Relaxed structures: FeHf on amorphous ZrO2

The learned potential PET-MAD made the oxide and the electrode by melting and quenching. DFT then relaxed the atoms toward forces of 0.1 eV/Å.

A periodic stack of oxide and electrode (Fe36Hf35O84Zr42), relaxed in r2SCAN:
197
Lattice="10.5 0 0 0 10.5 0 0 0 24.5489" pbc="T T T"
Zr 1.875 2.173 0.018
Zr 9.498 4.976 0.342
Zr 1.786 7.479 0.257
Zr 9.542 10.148 0.32
Zr 7.167 2.604 0.724
O 3.047 3.723 0.717
O 5.495 9.203 0.663
O 0.079 8.51 0.788
O 3.398 0.97 0.934
O 6.023 6.623 1.091
O 0.575 3.478 1.155
O 0.7 5.962 1.154
O 0.744 0.891 1.316
O 3.364 6.247 1.27
O 2.892 8.796 1.295
O 8.623 1.141 1.415
O 8.687 6.301 1.698
O 5.653 3.93 1.768
O 8.284 9.143 1.763
O 8.452 3.812 1.947
Zr 4.679 7.942 2.08
O 6.216 1.428 2.178
Zr 2.069 4.753 2.225
Zr 2.399 0.044 2.455
Zr 10.11 2.34 2.61
Zr 7.022 5.412 2.605
Zr 9.44 7.825 2.89
Zr 7.491 0.009 3.022
O 0.728 9.249 3.365
Zr 5.247 2.661 3.528
O 3.36 3.663 3.545
O 5.951 9.021 3.461
O 5.28 6.402 3.604
O 3.41 9.086 3.6
O 3.73 1.076 3.779
O 1.18 1.33 3.759
O 0.507 3.936 3.777
O 9.048 1.142 3.899
O 2.475 6.042 3.886
O 7.917 6.679 3.992
O 6.743 3.936 4.145
O 8.725 9.191 4.327
O 0.099 6.923 4.388
Zr 1.949 7.908 4.553
O 6.158 1.012 4.715
Zr 6.448 7.536 5.03
Zr 10.446 10.436 4.956
Zr 2.487 2.362 5.145
Zr 4.559 10.025 5.123
Zr 3.974 5.374 5.228
Zr 0.397 5.224 5.451
O 4.032 7.798 5.575
O 4.586 3.23 5.662
O 6.37 9.33 5.956
O 1.645 9.378 5.999
O 8.562 2.388 6.09
O 2.178 4.261 6.057
O 5.98 5.77 6.085
Zr 7.39 4.045 6.199
O 3.523 0.912 6.31
O 0.834 1.464 6.307
Zr 7.411 0.638 6.377
O 9.087 5.194 6.435
O 9.369 10.314 6.733
Hf 2.864 7.916 7.384
Hf 4.857 2.2 7.534
Fe 1.323 3.036 7.596
Hf 2.106 0.448 7.842
Hf 9.604 1.872 7.834
Fe 6.442 8.939 7.814
Hf 5.649 6.348 8.05
Hf 2.527 5.079 8.12
Hf 9.255 9.079 8.403
Hf 9.52 5.071 8.493
Fe 7.01 3.317 8.69
Fe 0.724 7.035 8.766
Fe 3.094 2.644 9.2
Fe 4.88 4.344 9.296
Hf 4.548 9.287 9.443
Hf 7.095 0.52 9.476
Fe 7.134 7.93 9.752
Hf 0.799 3.133 10.12
Hf 1.29 9.029 10.228
Fe 9.978 0.676 10.321
Fe 9.428 6.979 10.33
Fe 3.817 0.843 10.399
Fe 8.594 2.854 10.429
Hf 3.651 6.681 10.437
Hf 7.095 5.335 10.599
Fe 1.236 5.803 10.706
Hf 5.756 2.667 11.011
Fe 3.342 4.118 11.033
Fe 1.773 1.162 11.476
Fe 9.775 4.834 11.627
Hf 8.629 9.203 11.554
Fe 5.709 0.133 11.968
Fe 7.925 1.175 12.139
Hf 5.884 7.847 12.13
Fe 10.133 2.186 12.386
Hf 3.158 9.491 12.541
Fe 3.742 2.07 12.644
Fe 8.287 6.617 12.63
Fe 0.246 10.236 12.702
Hf 0.477 7.31 12.778
Fe 3.009 6.687 12.912
Hf 1.702 4.237 13.045
Hf 7.932 3.809 13.201
Hf 4.928 4.861 13.218
Fe 6.062 1.939 13.682
Fe 8.94 8.448 14.151
Fe 4.435 0.415 14.437
Hf 1.644 1.29 14.394
Fe 9.954 5.504 14.406
Fe 4.569 7.593 14.366
Hf 6.696 9.661 14.353
Fe 10.181 3.239 14.523
Hf 9.021 0.912 14.69
Fe 0.594 8.989 14.749
Hf 7.087 6.563 14.958
Fe 3.966 2.839 15.072
Fe 2.906 9.402 15.124
Fe 6.168 3.749 15.243
Hf 2.322 6.956 15.545
Hf 1.591 3.874 16.178
Hf 6.226 1.42 16.43
Hf 8.447 4.057 16.445
Hf 9.884 7.116 16.408
Hf 4.669 5.425 16.459
Fe 3.363 0.91 16.574
Fe 10.125 1.997 16.732
Hf 5.004 8.611 16.717
Hf 0.704 10.106 17.033
Hf 8.098 9.537 17.353
Fe 4.213 2.884 17.514
Fe 7.265 6.978 17.546
O 3.422 7.287 17.534
O 0.594 6.602 18.117
O 2.44 0.259 18.159
O 7.086 0.748 18.278
O 1.629 4.077 18.257
O 10.097 0.895 18.398
O 4.415 4.746 18.438
O 8.158 4.047 18.587
Zr 10.209 4.794 18.738
O 4.854 9.513 18.667
Zr 1.47 2.02 18.806
O 0.944 9.131 18.938
Zr 2.631 5.758 18.994
Zr 8.557 2.082 19.148
Zr 2.901 8.777 19.113
Zr 6.288 4.646 19.23
O 3.572 2.259 19.466
O 7.279 6.422 19.523
Zr 10.019 7.912 19.49
O 8.321 9.076 19.468
Zr 5.272 0.956 19.598
Zr 6.214 8.2 19.817
O 6.476 2.621 20.001
O 10.319 3.29 20.207
O 4.37 7.312 20.173
O 1.886 7.139 20.547
O 9.748 6.103 20.551
O 2.698 4.489 20.747
O 6.404 10.111 20.718
O 1.404 1.359 20.833
O 3.042 9.573 20.953
O 8.777 1.183 21.132
O 6.114 4.964 21.267
O 10.165 9.032 21.393
Zr 3.034 2.6 21.51
O 4.816 1.495 21.621
Zr 1.087 5.393 21.598
Zr 8.241 9.785 21.558
O 8.143 3.672 21.712
O 7.204 7.789 21.744
Zr 8.069 5.764 21.792
Zr 1.311 10.167 21.931
Zr 3.52 7.67 22.064
Zr 6.155 3.071 22.162
Zr 9.833 2.639 22.264
O 1.348 3.232 22.799
O 4.953 9.075 22.771
O 4.258 3.669 22.896
O 9.985 5.048 22.883
O 2.781 1.008 23.065
O 2.222 6.3 23.104
O 2.113 8.809 23.234
O 0.003 0.727 23.289
O 4.896 6.61 23.299
O 8.059 9.519 23.587
O 8.008 6.37 23.722
Zr 4.628 0.23 23.819
O 6.235 1.459 23.796
Zr 6.512 7.856 23.864
O 6.52 4.111 23.981
O 8.957 2.981 24.099
Zr 4.661 4.915 24.525

A periodic stack of oxide and electrode (Fe36Hf35O84Zr42), relaxed in r2SCAN:
197
Lattice="10.5 0 0 0 10.5 0 0 0 25.4332" pbc="T T T"
Zr 8.073 1.594 0.393
O 0.418 5.032 0.396
Zr 4.086 10.231 0.368
Zr 3.667 3.106 0.54
Zr 6.883 8.309 0.461
O 7.32 3.613 0.846
O 5.816 6.529 0.945
O 7.421 10.175 0.966
O 1.791 2.455 1.05
O 9.745 2.571 1.193
Zr 10.084 6.557 1.16
O 2.232 10.118 1.334
O 4.647 1.419 1.603
O 5.071 8.898 1.626
O 2.405 7.433 1.687
O 3.913 4.65 1.84
O 10.304 10.474 1.878
O 8.068 7.987 2.227
O 8.796 5.474 2.335
Zr 4.235 7.15 2.309
O 7.777 1.51 2.578
Zr 0.792 1.846 2.661
Zr 8.125 3.579 2.749
Zr 8.495 9.891 2.743
O 10.49 7.516 3.004
Zr 1.598 8.876 2.985
Zr 5.666 1.141 3.452
O 6.03 3.211 3.623
O 2.356 2.948 3.693
O 9.929 3.054 3.703
O 3.515 8.598 3.708
O 6.696 9.962 3.812
Zr 3.827 4.437 3.852
O 1.384 0.337 3.99
O 5.123 6.166 4.025
Zr 8.768 6.672 4.018
O 2.494 5.809 4.244
O 8.048 4.645 4.602
O 9.287 9.662 4.633
O 4.096 0.805 4.675
O 7.458 7.606 5.205
O 10.148 5.972 5.321
O 1.411 8.583 5.257
O 6.679 1.363 5.586
Zr 2.562 2.152 5.598
Zr 9.971 3.821 5.609
Zr 3.531 9.461 5.58
Zr 6.606 3.414 5.69
O 4.256 3.505 5.703
O 0.469 1.963 5.84
Zr 7.467 9.879 5.814
Zr 1.554 6.516 5.86
Zr 5.652 6.938 5.923
Zr 0.305 10.383 5.975
O 5.532 9.044 6.235
O 1.391 4.293 6.335
O 3.56 7.344 6.294
O 2.355 0.336 6.56
O 9.027 0.306 6.849
O 8.443 3.412 6.836
O 5.919 5.078 6.755
Fe 6.218 1.45 7.734
Hf 4.564 3.649 7.876
Hf 3.191 7.698 8.336
Hf 1.31 4.176 8.427
Hf 5.72 9.383 8.367
Hf 3.072 0.668 8.516
Fe 6.423 5.782 8.561
Hf 8.643 0.307 8.805
Hf 7.786 3.365 8.842
Fe 0.953 6.688 8.972
Hf 8.36 7.659 9.348
Fe 0.922 1.884 9.624
Fe 3.279 5.375 9.566
Hf 0.934 9.364 9.713
Fe 3.24 3.139 10.15
Fe 9.817 5.449 10.074
Hf 5.462 1.475 10.285
Hf 5.238 7.012 10.359
Fe 5.409 4.265 10.541
Fe 3.765 9.411 10.525
Fe 9.592 3.19 10.641
Fe 7.542 5.414 10.664
Fe 2.359 7.261 10.882
Fe 9.289 9.348 11.131
Fe 7.928 0.999 11.205
Fe 2.582 1.109 11.254
Hf 6.477 9.324 11.45
Fe 0.095 7.346 11.522
Hf 1.402 3.971 11.703
Hf 10.463 1.126 11.839
Fe 3.648 5.423 12.01
Hf 7.397 3.212 12.187
Fe 8.142 7.471 12.224
Fe 4.005 7.769 12.563
Hf 1.718 9.385 12.733
Fe 4.156 10.378 12.658
Hf 4.213 2.899 12.858
Hf 9.547 5.386 12.861
Hf 6.236 5.826 12.995
Fe 6.143 1.008 13.191
Fe 1.781 6.423 13.283
Hf 8.412 10.217 13.581
Fe 1.851 1.7 13.831
Hf 9.762 2.741 14.29
Hf 5.642 8.639 14.393
Fe 1.637 4.148 14.604
Hf 10.371 7.892 14.638
Fe 7.912 7.591 14.671
Fe 3.009 8.112 14.683
Hf 3.994 5.518 14.804
Fe 0.023 0.43 14.882
Fe 8.083 5.146 14.9
Hf 4.028 0.629 15.158
Hf 6.272 3.159 15.249
Fe 6.668 0.465 15.535
Fe 1.812 9.862 15.49
Fe 3.726 3.133 15.895
Fe 6.335 6.277 15.978
Fe 8.575 9.607 15.978
Fe 10.096 4.455 16.179
Hf 1.756 6.599 16.611
Fe 4.315 7.477 16.609
Hf 1.404 2.105 16.755
Hf 8.709 1.711 16.972
Fe 7.781 4.278 17.127
Hf 8.765 6.788 17.248
Hf 6.336 8.975 17.345
Hf 0.142 9.58 17.361
Hf 5.09 1.615 17.742
Hf 5.155 4.844 17.801
Hf 3.085 9.561 17.821
O 1.745 5.795 18.412
O 1.545 2.83 18.781
Zr 0.178 4.538 18.757
O 7.691 8.095 18.805
O 8.392 1.394 19.066
O 9.658 6.32 19.149
O 6.057 10.307 19.054
O 3.618 0.895 19.154
O 9.965 9.87 19.236
O 5.373 2.943 19.391
Zr 7.44 3.237 19.467
O 3.727 8.691 19.622
Zr 0.071 1.575 19.711
O 4.561 5.444 19.74
Zr 2.944 6.723 19.732
Zr 7.978 9.966 19.824
Zr 3.27 3.014 20.177
O 9.551 3.478 20.353
Zr 8.18 6.731 20.411
O 2.061 4.727 20.647
Zr 4.618 10.239 20.584
O 7.267 4.869 20.771
O 1.492 7.669 20.937
Zr 0.405 9.377 20.977
O 6.284 7.322 21.108
O 1.82 2.137 21.341
O 8.972 8.439 21.277
O 9.56 0.611 21.42
O 2.263 10.065 21.631
O 6.786 10.128 21.621
O 4.401 1.462 21.755
Zr 5.482 5.536 21.816
O 7.379 2.262 21.86
O 4.2 3.926 22.07
O 3.557 6.515 22.083
Zr 8.789 3.922 22.306
O 8.974 6.032 22.3
O 4.37 9.08 22.272
Zr 2.11 4.939 22.672
Zr 2.497 8.206 22.753
Zr 6.167 8.463 22.836
Zr 8.264 0.615 22.942
Zr 2.576 1.083 22.922
O 0.249 4.139 22.975
Zr 5.595 2.549 23.143
O 0.361 9.124 23.1
O 6.84 4.335 23.166
O 1.26 6.663 23.451
Zr 9.623 7.529 23.509
O 5.866 6.593 23.623
O 7.937 8.791 23.856
O 8.973 2.71 24.01
O 1.054 1.331 24.171
O 6.746 1.295 24.252
O 2.447 3.724 24.308
O 2.613 9.649 24.311
O 4.03 1.448 24.436
O 5.439 9.171 24.642
O 9.29 0.332 24.721
O 5.101 3.844 24.77
Zr 0.401 3.24 24.911
Zr 6.638 5.177 25.111
O 8.383 6.515 25.152
Zr 0.658 10.073 25.244
O 10.389 8.191 25.43

A periodic stack of oxide and electrode (Fe36Hf35O84Zr42), relaxed in r2SCAN:
197
Lattice="10.5 0 0 0 10.5 0 0 0 24.7904" pbc="T T T"
O 0.918 0.313 0.298
Zr 7.756 2.55 0.359
Zr 1.65 5.443 0.353
Zr 2.021 2.039 0.552
O 5.946 1.549 0.718
O 4.826 6.705 0.723
O 8.585 0.62 0.801
O 6.25 4.228 0.98
O 2.157 7.272 1.219
O 6.689 9.101 1.29
O 7.819 6.707 1.399
O 2.341 3.905 1.628
Zr 4.597 3.359 1.722
O 9.528 8.816 1.711
O 3.466 1.311 1.833
Zr 10.127 0.326 2.05
O 8.988 3.001 2.006
O 4.037 8.881 2.016
Zr 5.333 0.046 2.14
Zr 8.829 5.101 2.087
O 0.3 5.562 2.067
O 0.962 1.836 2.519
Zr 0.632 7.731 2.738
Zr 4.098 7.032 2.845
O 4.104 5.001 2.935
O 5.718 2.253 3.025
Zr 7.583 8.19 2.956
O 1.154 9.663 3.198
O 6.031 6.98 3.406
O 6.774 10.067 3.524
O 8.98 0.755 3.607
Zr 2.437 0.968 3.732
Zr 2.062 4.436 3.737
O 9.459 7.187 3.763
O 8.211 4.505 3.873
O 2.053 6.613 3.867
O 4.17 0.04 4.027
O 3.274 2.819 4.047
Zr 9.155 2.766 4.177
Zr 5.469 2.964 4.842
O 0.408 3.757 4.761
O 4.083 7.819 4.859
O 7.466 8.313 5.106
Zr 7.917 10.478 5.304
O 5.404 4.826 5.44
O 7.319 2.198 5.455
Zr 5.953 6.83 5.584
O 9.646 9.34 5.717
O 2.309 0.776 5.848
O 9.666 1.477 5.846
O 2.661 4.752 5.794
Zr 3.987 9.662 5.905
Zr 9.176 7.347 5.977
Zr 2.549 6.858 6.136
O 5.944 10.326 6.147
O 7.718 5.992 6.262
O 4.529 2.366 6.536
O 2.011 8.843 6.518
O 0.43 6.362 6.567
Zr 0.465 0.006 6.733
Hf 0.9 4.276 6.975
Hf 4.344 4.516 7.31
Hf 8.674 2.567 7.382
Hf 6.03 1.218 7.654
Hf 2.946 1.702 7.823
Fe 4.676 7.072 7.909
Fe 5.892 9.087 7.953
Hf 7.292 5.834 8.255
Fe 0.42 2.142 8.624
Hf 2.614 8.707 8.586
Fe 8.427 0.606 8.838
Hf 0.042 6.69 8.845
Fe 2.831 6.007 9.032
Fe 4.34 10.427 9.13
Hf 8.189 8.607 9.171
Fe 9.249 4.445 9.261
Fe 1.119 4.208 9.63
Hf 6.489 3.232 9.664
Fe 3.521 3.732 9.761
Hf 0.302 10.031 9.844
Fe 5.219 5.383 10.043
Fe 1.974 1.683 10.238
Hf 5.096 7.863 10.369
Hf 9.321 2.281 10.645
Hf 6.481 0.135 10.706
Fe 4.408 1.815 10.67
Fe 7.789 6.513 10.747
Fe 1.768 7.412 10.773
Fe 10.031 5.196 11.346
Fe 9.737 7.723 11.428
Fe 3.291 5.634 11.533
Hf 3.09 10.106 11.486
Fe 8.989 10.143 11.635
Fe 7.483 4.457 11.666
Fe 4.873 3.839 12.011
Fe 6.804 2.296 12.112
Hf 2.026 3.337 12.153
Fe 7.454 8.407 12.247
Fe 0.923 8.864 12.368
Fe 3.328 7.758 12.628
Fe 5.292 9.161 12.677
Hf 0.553 0.82 12.813
Hf 5.609 6.292 13.064
Hf 9.322 3.27 13.442
Hf 1.167 6.277 13.403
Hf 4.498 1.494 13.496
Hf 8.579 6.181 13.508
Hf 7.505 0.522 13.716
Fe 6.48 3.623 13.961
Hf 9.609 8.932 14.251
Fe 1.092 3.788 14.524
Hf 2.11 9.295 14.614
Hf 3.604 4.237 14.749
Fe 2.078 1.647 14.822
Fe 3.357 6.896 14.765
Fe 7.243 8.029 14.864
Hf 5.023 9.261 15.149
Fe 10.153 1.369 15.199
Fe 7.485 5.103 15.563
Fe 9.886 4.87 15.67
Fe 5.707 1.365 15.763
Hf 8.079 2.636 16.095
Fe 5.557 3.636 16.298
Hf 5.436 6.456 16.261
Hf 7.591 10.046 16.521
Hf 1.559 6.323 16.629
Hf 8.784 7.116 16.759
Fe 3.13 8.519 16.856
Hf 3.38 0.551 17.02
Hf 1.053 2.96 17.049
Hf 0.4 10.196 16.953
O 7.888 2.239 18.024
O 2.206 4.605 18.112
O 1.714 1.22 18.157
O 5.139 6.461 18.312
Zr 5.995 1.587 18.439
Zr 4.306 4.54 18.412
O 0.87 6.833 18.521
O 6.865 9.985 18.459
O 8.167 7.587 18.623
Zr 5.088 8.53 18.71
O 4.399 0.226 18.978
O 0.208 9.762 19.019
O 0.149 3.146 19.083
Zr 1.893 8.452 19.269
O 4.63 2.823 19.5
Zr 8.545 3.371 19.517
O 9.389 5.301 19.512
Zr 8.668 9.493 19.517
Zr 0.838 5.109 19.703
O 9.102 1.148 19.887
Zr 0.604 1.215 20.026
O 6.882 4.755 19.954
O 3.715 8.076 20.211
Zr 7.922 6.5 20.419
O 6.882 2.192 20.504
O 6.359 7.803 20.63
Zr 3.68 1.095 20.678
O 2.107 2.433 20.818
O 9.379 8.058 20.848
O 2.074 10.288 20.815
O 1.452 6.942 21.013
O 3.819 4.97 21.063
O 7.609 10.059 21.14
O 8.944 3.297 21.488
Zr 5.855 3.789 21.478
O 0.882 4.517 21.7
Zr 3.378 6.807 21.821
O 4.855 0.054 21.962
O 10.357 0.734 21.972
Zr 8.232 1.346 21.992
O 4.322 2.571 22.072
O 8.947 5.932 22.146
Zr 6.224 9.009 22.269
Zr 10.422 7.341 22.449
Zr 2.56 3.61 22.51
O 6.172 5.247 22.787
O 4.663 7.791 23.021
O 6.656 2.522 23.104
Zr 9.744 4.21 23.129
Zr 1.18 10.282 23.106
O 2.086 8.396 23.234
O 2.495 1.345 23.328
O 2.86 5.556 23.492
O 9.95 8.993 23.512
O 7.138 10.493 23.492
O 7.274 7.803 23.624
Zr 4.977 1.327 23.692
O 9.165 2.306 23.741
O 0.121 6.048 24.05
O 1.107 3.564 24.127
O 3.849 2.964 24.575
Zr 6.545 5.999 24.601
O 4.431 10.103 24.633
O 8.431 4.608 24.729
Zr 3.67 8.294 24.778
Zr 8.228 9.261 24.753

A periodic stack of oxide and electrode (Fe36Hf35O84Zr42), relaxed in r2SCAN:
197
Lattice="10.5 0 0 0 10.5 0 0 0 24.7443" pbc="T T T"
O 4.81 2.062 0.023
Zr 7.418 5.306 0.312
Zr 3.895 7.033 0.345
Zr 9.249 8.56 0.255
Zr 10.232 3.589 0.45
O 5.135 8.729 0.464
O 2.87 10.448 0.45
O 8.866 1.881 0.618
O 1.523 2.282 0.647
O 5.53 5.998 0.866
O 2.094 7.79 0.923
O 7.745 7.353 1.041
Zr 6.718 1.87 1.119
O 0.285 10.022 1.069
O 1.238 4.678 1.207
O 6.55 3.789 1.528
O 10.18 7.353 1.647
O 8.214 9.823 1.655
O 3.695 3.718 1.763
O 8.959 4.787 1.762
O 5.464 0.458 1.966
Zr 6.404 9.009 2.087
Zr 2.127 9.478 2.074
Zr 9.697 0.858 2.37
Zr 1.325 6.266 2.36
O 3.51 6.503 2.49
O 10.317 2.793 2.581
Zr 2.034 2.926 2.692
Zr 5.185 5.089 2.667
Zr 8.587 6.612 2.889
O 7.763 1.685 3.018
O 1.479 0.732 3.114
O 3.937 9.179 3.156
O 6.379 7.33 3.304
Zr 7.958 3.753 3.445
O 1.599 8.14 3.691
O 1.975 4.59 3.767
O 5.999 3.628 3.914
O 10.477 6.009 3.919
O 3.574 2.214 3.994
O 6.512 9.855 4.05
Zr 4.642 0.423 4.092
O 9.645 0.397 4.321
O 8.876 8.093 4.357
Zr 3.579 7.368 4.484
O 7.977 5.522 4.624
O 4.499 5.559 4.663
Zr 7.774 0.872 5.136
Zr 7.004 7.953 5.226
Zr 1.086 0.717 5.251
Zr 0.172 7.707 5.282
Zr 4.548 3.517 5.39
O 3.103 0.037 5.466
O 0.61 2.663 5.479
O 8.438 2.948 5.453
O 5.682 1.482 5.577
Zr 1.028 4.706 5.612
O 4.963 8.294 5.656
O 2.074 6.751 5.815
O 0.469 9.516 6.132
O 7.701 9.601 6.248
O 2.808 4.057 6.343
O 10.01 6.07 6.467
Zr 8.204 4.811 6.59
O 6.082 4.085 6.711
O 6.83 6.73 6.951
Hf 9.761 2.292 7.23
Hf 3.551 0.36 7.44
Fe 2.36 7.535 7.592
Hf 4.978 8.066 7.742
Hf 6.026 2.206 7.832
Hf 7.884 10.247 8.147
Hf 0.572 9.508 8.19
Hf 2.747 3.348 8.251
Hf 0.088 6.462 8.446
Hf 5.93 5.23 8.472
Fe 7.74 7.477 8.544
Fe 1.461 1.248 8.72
Fe 8.039 3.257 9.195
Fe 10.489 3.831 9.191
Fe 5.557 10.118 9.265
Hf 3.194 6.099 9.449
Fe 4.921 3.469 9.96
Fe 9.283 8.388 10.019
Hf 3.226 9.105 10.003
Fe 3.898 1.251 10.052
Hf 9.511 1.333 10.326
Hf 8.413 5.634 10.304
Fe 6.537 1.494 10.41
Hf 5.999 7.596 10.616
Fe 7.563 9.873 10.721
Fe 1.115 7.833 10.792
Fe 0.994 5.368 10.858
Fe 1.287 10.447 10.927
Hf 1.754 2.617 11.031
Fe 7.238 3.507 11.555
Fe 3.275 4.647 11.55
Fe 5.56 5.225 11.698
Fe 3.439 7.05 11.932
Fe 9.825 9.69 11.924
Hf 4.878 2.491 12.317
Hf 9.767 3.897 12.384
Hf 5.2 9.955 12.351
Fe 2.877 0.73 12.557
Hf 9.873 7.134 12.615
Fe 7.608 8.575 12.637
Hf 7.802 1.028 12.941
Fe 7.64 5.723 12.884
Hf 1.992 8.919 13.351
Fe 2.538 2.974 13.537
Hf 0.382 1.119 13.611
Hf 1.757 5.67 13.688
Fe 4.092 4.817 13.764
Hf 5.33 7.18 13.909
Fe 9.469 9.397 14.301
Fe 4.365 1.111 14.409
Hf 6.419 3.975 14.411
Fe 8.812 2.861 14.649
Fe 8.039 7.498 14.648
Fe 0.573 3.522 14.775
Fe 6.806 9.494 14.804
Fe 6.572 1.333 15.235
Hf 9.229 5.313 15.22
Fe 0.201 7.485 15.173
Fe 2.767 7.419 15.485
Fe 8.862 0.833 15.597
Fe 2.376 1.287 15.598
Fe 2.68 3.574 15.789
Hf 4.278 9.517 15.984
Hf 4.304 5.333 16.259
Hf 0.889 9.757 16.334
Hf 6.84 6.832 16.758
Hf 4.784 2.21 16.923
Hf 0.186 2.448 16.943
Hf 1.183 5.695 16.859
Hf 8.417 9.308 16.947
Hf 7.7 3.13 17.005
O 7.813 5.231 17.994
O 10.225 9.113 18.015
O 4.365 9.447 18.068
O 0.67 3.93 18.438
O 4.134 5.253 18.426
O 6.142 2.94 18.518
Zr 3.642 7.452 18.549
Zr 2.658 0.249 18.64
Zr 2.695 3.784 18.636
O 5.852 7.079 18.57
O 3.656 2.002 18.707
O 8.951 2.424 18.764
O 1.908 6.313 18.77
O 7.94 10.321 18.803
Zr 6.059 5.046 19.144
Zr 6.213 9.143 19.21
Zr 9.96 0.395 19.258
Zr 9.39 4.611 19.311
Zr 0.447 7.644 19.333
O 2.293 8.851 19.663
O 5.666 0.433 19.931
Zr 7.154 1.643 19.948
O 1.214 1.3 20.09
O 9.75 6.411 20.443
O 7.484 4.26 20.451
O 4.638 8.161 20.473
O 10.311 9.214 20.505
O 2.61 3.974 20.706
O 7.334 8.342 20.811
O 5.162 5.497 21.018
O 8.72 0.677 21.226
O 10.167 4 21.168
Zr 1.244 2.734 21.621
O 1.797 6.826 21.624
Zr 2.956 8.637 21.695
O 6.774 2.151 21.854
Zr 8.951 9.063 21.947
Zr 6.35 4.135 22.233
Zr 3.312 5.358 22.156
Zr 6.016 7.796 22.295
Zr 0.008 5.758 22.359
O 4.654 9.636 22.579
O 1.709 9.738 22.723
O 4.467 3.757 22.795
O 4.035 7.25 22.939
O 2.465 1.829 23.025
O 1.498 4.419 22.969
O 6.744 5.986 23.136
O 9.905 7.651 23.141
Zr 8.307 1.552 23.179
O 10.354 2.212 23.264
O 7.449 8.645 23.369
O 9.525 10.255 23.593
O 7.442 3.444 23.895
Zr 1.091 0.564 24.038
O 9.481 5.107 23.997
O 6.813 0.612 24.217
Zr 4.741 0.079 24.306
O 3.287 5.343 24.277
Zr 3.247 3.286 24.492
